Relaxed structures: Fd-3m Gd2Ti2O7(110) on Fm-3m ZrO2(110)

1 cell of Gd2Ti2O7(110) on 4 of ZrO2(110), with [1-10] along [1-10]; the film is strained by +0.3% and +0.3% in the plane and −0.1% along its normal. The learned potential PET-MAD placed the film on the substrate, for up to three pairs of terminations. DFT then relaxed up to 6 Å on each side of the interface, with the rest of the substrate held and the rest of the film rigid, and the same atoms of each slab alone.

The interface (24 Gd, 172 O, 24 Ti and 44 Zr atoms), relaxed in r2SCAN+rVV10:
264
Lattice="7.1852 0 0 0 10.1614 0 0 0 56" pbc="T T F"
O 1.797 1.227 7.352
O 5.389 1.227 7.352
O 1.796 3.863 7.351
O 5.388 3.863 7.351
O 1.797 6.308 7.352
O 5.389 6.308 7.352
O 1.796 8.944 7.351
O 5.388 8.944 7.351
Zr 0.001 5.079 7.615
Zr 3.593 5.079 7.615
Zr 0.001 10.16 7.615
Zr 3.593 10.16 7.615
Zr 1.798 2.539 9.006
Zr 5.391 2.539 9.006
Zr 1.798 7.62 9.006
Zr 5.391 7.62 9.006
O 0.001 1.272 9.188
O 3.593 1.272 9.188
O 0.002 3.796 9.187
O 3.594 3.796 9.187
O 0.001 6.353 9.188
O 3.593 6.353 9.188
O 0.002 8.877 9.187
O 3.594 8.877 9.187
O 1.797 1.271 10.982
O 5.39 1.271 10.982
O 1.797 3.819 10.982
O 5.389 3.819 10.982
O 1.797 6.352 10.982
O 5.39 6.352 10.982
O 1.797 8.9 10.982
O 5.389 8.9 10.982
Zr 0 0 11.055
Zr 3.592 0 11.055
Zr 0 5.081 11.055
Zr 3.592 5.081 11.055
O 0 1.27 12.771
O 3.593 1.27 12.771
Zr 1.796 2.54 12.771
Zr 5.389 2.54 12.771
O 0 3.811 12.771
O 3.593 3.811 12.771
O 0 6.351 12.771
O 3.593 6.351 12.771
Zr 1.796 7.621 12.771
Zr 5.389 7.621 12.771
O 0 8.891 12.771
O 3.593 8.891 12.771
Zr 0 0 14.567
Zr 3.593 0 14.567
O 1.796 1.27 14.567
O 5.389 1.27 14.567
O 1.796 3.811 14.567
O 5.389 3.811 14.567
Zr 0 5.081 14.567
Zr 3.593 5.081 14.567
O 1.796 6.351 14.567
O 5.389 6.351 14.567
O 1.796 8.891 14.567
O 5.389 8.891 14.567
O 0 1.27 16.363
O 3.593 1.27 16.363
Zr 1.796 2.54 16.363
Zr 5.389 2.54 16.363
O 0 3.811 16.363
O 3.593 3.811 16.363
O 0 6.351 16.363
O 3.593 6.351 16.363
Zr 1.796 7.621 16.363
Zr 5.389 7.621 16.363
O 0 8.891 16.363
O 3.593 8.891 16.363
Zr 0 0 18.159
Zr 3.593 0 18.159
O 1.796 1.27 18.159
O 5.389 1.27 18.159
O 1.796 3.811 18.159
O 5.389 3.811 18.159
Zr 0 5.081 18.159
Zr 3.593 5.081 18.159
O 1.796 6.351 18.159
O 5.389 6.351 18.159
O 1.796 8.891 18.159
O 5.389 8.891 18.159
O 0 1.27 19.956
O 3.593 1.27 19.956
Zr 1.796 2.54 19.956
Zr 5.389 2.54 19.956
O 0 3.811 19.956
O 3.593 3.811 19.956
O 0 6.351 19.956
O 3.593 6.351 19.956
Zr 1.796 7.621 19.956
Zr 5.389 7.621 19.956
O 0 8.891 19.956
O 3.593 8.891 19.956
O 5.389 1.408 21.708
O 1.796 3.952 21.698
Zr 0.005 5.139 21.703
Zr 3.587 5.139 21.703
O 1.796 9.037 21.731
Zr 3.604 10.136 21.734
Zr 7.175 10.136 21.734
O 1.797 1.395 21.802
O 5.389 3.938 21.794
O 1.796 6.493 21.774
O 5.389 6.491 21.754
O 5.389 9.038 21.756
Zr 1.796 2.54 23.54
Zr 5.389 2.519 23.511
O 0.059 3.707 23.514
O 3.533 3.707 23.514
O 3.606 6.257 23.538
O 7.172 6.257 23.538
O 3.727 1.143 23.578
O 7.051 1.143 23.578
O 0.027 8.758 23.581
O 3.566 8.758 23.581
Zr 1.796 7.605 23.736
Zr 5.389 7.578 23.775
O 5.389 3.92 25.148
O 1.796 1.302 25.201
Zr 0.047 5.023 25.176
Zr 3.545 5.023 25.176
O 5.389 9.11 25.344
Zr 0.023 10.132 25.286
Zr 3.569 10.132 25.285
O 1.796 3.818 25.358
O 1.796 6.3 25.38
O 5.389 6.357 25.411
O 1.797 8.988 25.439
O 5.39 1.558 25.569
Ti 5.389 2.908 26.876
O 3.794 3.903 27.058
O 6.984 3.903 27.058
Gd 1.796 2.33 27.199
O 0.067 0.71 27.283
O 3.527 0.713 27.282
O 5.389 2.895 28.872
O 5.388 6.192 28.916
O 1.796 3.668 28.995
O 1.794 6.49 28.955
O 5.391 9.619 28.987
Ti 3.603 0.117 29.093
Ti 7.177 0.117 29.096
Gd 0.019 5.02 29.119
Gd 3.57 5.022 29.117
O 1.797 0.849 29.168
O 0.372 8.777 30.128
O 3.218 8.771 30.107
Gd 5.385 7.763 30.383
O 3.893 1.211 30.55
O 6.886 1.213 30.55
Ti 1.797 7.431 30.537
Ti 5.389 2.539 30.734
Gd 1.797 2.51 30.812
O 3.96 3.785 31.049
O 6.819 3.784 31.05
O 0.31 6.351 31.107
O 3.286 6.354 31.106
O 5.39 8.789 32.423
O 5.387 1.721 32.54
O 1.796 4.243 32.52
O 1.801 8.404 32.493
O 1.799 1.181 32.579
Ti 0.005 5.07 32.553
Ti 3.629 5.081 32.554
O 5.392 5.738 32.607
Gd 0.024 10.061 32.59
Gd 3.59 10.082 32.604
O 3.932 3.776 33.969
O 6.85 3.776 33.968
O 0.337 6.318 33.968
O 3.258 6.316 33.97
Gd 1.798 2.507 34.301
Ti 5.391 2.507 34.301
Ti 1.8 7.586 34.305
Gd 5.391 7.586 34.304
O 3.928 1.238 34.637
O 6.851 1.237 34.636
O 0.341 8.856 34.638
O 3.258 8.855 34.639
O 1.798 0.787 36.093
O 5.392 3.326 36.092
O 1.798 3.778 36.093
Gd 0.002 5.046 36.092
Gd 3.596 5.044 36.093
O 5.391 6.314 36.092
O 1.797 6.764 36.092
O 5.391 9.306 36.091
Ti 0.003 10.127 36.092
Ti 3.594 10.129 36.092
O 3.93 1.237 37.547
O 6.851 1.235 37.549
O 0.34 8.857 37.548
O 3.258 8.857 37.547
Gd 1.798 2.505 37.883
Ti 5.392 2.505 37.883
Ti 1.798 7.587 37.88
Gd 5.391 7.588 37.88
O 3.933 3.776 38.217
O 6.851 3.774 38.217
O 0.336 6.319 38.215
O 3.259 6.318 38.215
O 1.798 1.233 39.671
O 5.39 1.683 39.671
O 1.798 4.226 39.67
Ti 0.001 5.048 39.671
Ti 3.595 5.047 39.671
O 5.391 5.868 39.672
O 1.8 8.407 39.671
O 5.391 8.859 39.672
Gd 0.003 10.125 39.672
Gd 3.594 10.127 39.671
O 3.932 3.776 41.127
O 6.85 3.776 41.125
O 0.337 6.318 41.126
O 3.258 6.316 41.128
Gd 1.798 2.507 41.459
Ti 5.391 2.507 41.459
Ti 1.8 7.586 41.462
Gd 5.391 7.586 41.461
O 3.928 1.238 41.794
O 6.851 1.237 41.794
O 0.341 8.856 41.796
O 3.258 8.855 41.796
Ti 0.025 0.043 43.221
Ti 3.6 0.038 43.221
O 1.801 0.705 43.184
O 5.394 3.307 43.248
Gd 3.66 4.89 43.238
Gd 7.132 4.904 43.226
O 5.391 6.246 43.186
O 1.793 6.723 43.24
O 5.39 9.29 43.207
O 1.798 3.704 43.312
O 3.256 8.822 44.649
O 3.941 1.189 44.694
O 6.839 1.191 44.692
O 0.338 8.823 44.652
Ti 1.799 7.652 44.834
Gd 5.393 7.701 44.806
Ti 5.394 2.364 45.334
Gd 1.799 2.587 45.321
O 0.234 6.319 45.28
O 3.36 6.319 45.279
O 3.938 3.675 45.516
O 6.844 3.671 45.524
Ti 0.091 5.212 46.715
Ti 3.507 5.214 46.715
O 1.8 8.336 46.688
O 5.388 8.604 46.746
O 1.796 1.054 46.8
O 1.801 4.353 46.807
Gd 0.015 10.017 46.781
Gd 3.578 10.017 46.78
O 5.39 1.369 46.882
O 5.393 5.503 47.056
O 0.372 6.274 48.22
O 3.229 6.279 48.219
Gd 5.397 7.332 48.42
Ti 1.801 7.794 48.401
O 0.237 8.776 48.742
O 3.354 8.784 48.748

The strained slab of Fd-3m Gd2Ti2O7(110) alone (24 Gd, 84 O and 24 Ti atoms), relaxed in r2SCAN+rVV10:
132
Lattice="7.1852 0 0 0 10.1614 0 0 0 35.84" pbc="T T F"
O 3.856 3.683 6.988
O 6.925 3.68 6.99
Gd 1.793 2.203 7.289
Ti 5.388 2.696 7.357
O 3.96 1.178 7.566
O 6.817 1.176 7.566
O 1.796 0.441 8.753
O 5.389 6.172 8.903
O 1.796 6.474 8.914
O 1.797 3.513 8.962
Gd 3.608 4.942 8.964
Gd 7.17 4.942 8.964
O 5.389 9.431 9.009
Ti 3.686 0.132 9.076
Ti 7.091 0.131 9.076
O 5.389 3.26 9.076
O 0.35 8.785 10.303
O 3.242 8.785 10.301
O 3.847 1.261 10.492
O 6.931 1.261 10.492
Ti 1.797 7.451 10.48
Gd 5.388 7.641 10.489
Gd 1.795 2.633 10.945
Ti 5.389 2.588 10.936
O 3.929 3.77 11.119
O 6.848 3.771 11.119
O 0.334 6.296 11.1
O 3.258 6.295 11.1
O 5.389 1.682 12.549
O 5.389 8.784 12.478
Gd 0.062 9.977 12.538
Gd 3.532 9.979 12.539
O 1.796 1.181 12.583
O 1.797 4.247 12.572
Ti 3.597 5.125 12.574
Ti 7.177 5.128 12.574
O 5.388 5.789 12.598
O 1.798 8.368 12.552
O 3.93 3.782 14.008
O 6.848 3.782 14.007
O 0.335 6.324 14.008
O 3.256 6.322 14.009
Gd 1.796 2.513 14.34
Ti 5.389 2.513 14.34
Ti 1.797 7.592 14.344
Gd 5.388 7.592 14.343
O 3.926 1.244 14.676
O 6.849 1.243 14.675
O 0.338 8.862 14.677
O 3.256 8.861 14.678
O 1.796 0.793 16.132
O 5.39 3.332 16.132
O 1.796 3.784 16.132
Gd 0 5.052 16.131
Gd 3.593 5.05 16.133
O 5.389 6.319 16.131
O 1.795 6.77 16.131
O 5.389 9.312 16.13
Ti 0.001 10.133 16.131
Ti 3.592 10.135 16.131
O 3.928 1.243 17.586
O 6.849 1.241 17.588
O 0.338 8.863 17.587
O 3.256 8.863 17.586
Gd 1.796 2.511 17.922
Ti 5.39 2.511 17.923
Ti 1.796 7.593 17.919
Gd 5.388 7.594 17.919
O 3.931 3.781 18.256
O 6.849 3.78 18.257
O 0.334 6.324 18.255
O 3.257 6.324 18.254
O 1.796 1.239 19.71
O 5.388 1.689 19.71
O 1.796 4.231 19.709
Ti 3.593 5.052 19.71
Ti 7.184 5.054 19.71
O 5.389 5.874 19.711
O 1.798 8.413 19.71
O 5.388 8.865 19.711
Gd 0.001 10.131 19.711
Gd 3.592 10.133 19.71
O 3.93 3.782 21.166
O 6.848 3.782 21.165
O 0.335 6.324 21.165
O 3.256 6.322 21.167
Gd 1.796 2.513 21.498
Ti 5.389 2.513 21.498
Ti 1.797 7.592 21.502
Gd 5.388 7.592 21.501
O 3.926 1.244 21.833
O 6.849 1.243 21.833
O 0.338 8.862 21.835
O 3.256 8.861 21.835
O 1.799 0.711 23.223
O 5.389 6.251 23.225
O 5.388 9.296 23.246
Ti 0.023 0.049 23.26
Ti 3.598 0.044 23.26
O 5.392 3.313 23.287
Gd 3.658 4.896 23.277
Gd 7.13 4.91 23.265
O 1.791 6.729 23.279
O 1.796 3.71 23.351
O 3.939 1.195 24.733
O 6.837 1.197 24.731
O 0.336 8.829 24.692
O 3.254 8.828 24.688
Gd 5.391 7.707 24.846
Ti 1.797 7.658 24.874
O 0.232 6.325 25.32
O 3.358 6.325 25.318
Ti 5.392 2.369 25.373
Gd 1.797 2.593 25.36
O 3.936 3.681 25.555
O 6.842 3.677 25.563
O 1.798 8.342 26.727
O 1.794 1.06 26.839
O 1.799 4.359 26.846
Ti 0.089 5.218 26.755
Ti 3.505 5.22 26.754
O 5.386 8.609 26.785
Gd 0.013 10.023 26.821
Gd 3.575 10.023 26.819
O 5.388 1.375 26.921
O 5.391 5.509 27.095
O 0.369 6.28 28.259
O 3.227 6.284 28.258
Ti 1.799 7.799 28.44
Gd 5.394 7.338 28.459
O 0.235 8.782 28.782
O 3.352 8.79 28.787
